Relaxed surfaces of BAl10Ag6 (R3m)

Miller indices refer to the conventional cell with roughly a = 5.7 Å, c = 28.3 Å. A slab's termination, or an adsorbate's site, needn't be the most stable one. Unless it was free, the lattice is the bulk crystal's, which may come from another functional.

A (0001) slab (12 Ag, 20 Al and 2 B atoms), relaxed in r2SCAN with the first 17 atoms held:
34
Lattice="5.8325 0 0 0 9.7494 0 0 0 21.6362" pbc="T T F"
Ag 0 2.933 5.807
Ag 2.916 2.952 5.882
Ag 2.916 8.031 5.909
Al 1.457 0.635 6
Al 4.376 0.635 6
Al 1.53 5.27 6.04
Al 4.303 5.27 6.04
Al 0 8.079 6.071
B 0 6.263 7.192
Ag 1.453 2.148 8.384
Ag 4.379 2.148 8.384
Al 0 4.499 8.439
Ag 2.916 4.639 8.401
Al 1.507 7.117 8.446
Al 4.325 7.117 8.446
Al 2.916 9.49 8.376
Al 0 9.567 8.42
Ag 2.916 1.175 10.682
Al 1.402 3.643 10.714
Al 4.43 3.643 10.714
Ag 0 6.22 10.703
Al 1.446 8.638 10.727
Al 4.386 8.638 10.727
Ag 0 1.298 10.816
Al 2.916 6.259 10.755
B 2.916 4.494 11.97
Al 2.916 2.67 13.143
Al 1.354 5.374 13.145
Al 4.478 5.374 13.145
Al 0 7.83 13.064
Al 2.916 7.829 13.13
Ag 1.471 0.374 13.154
Ag 4.362 0.374 13.154
Ag 0 2.944 13.282
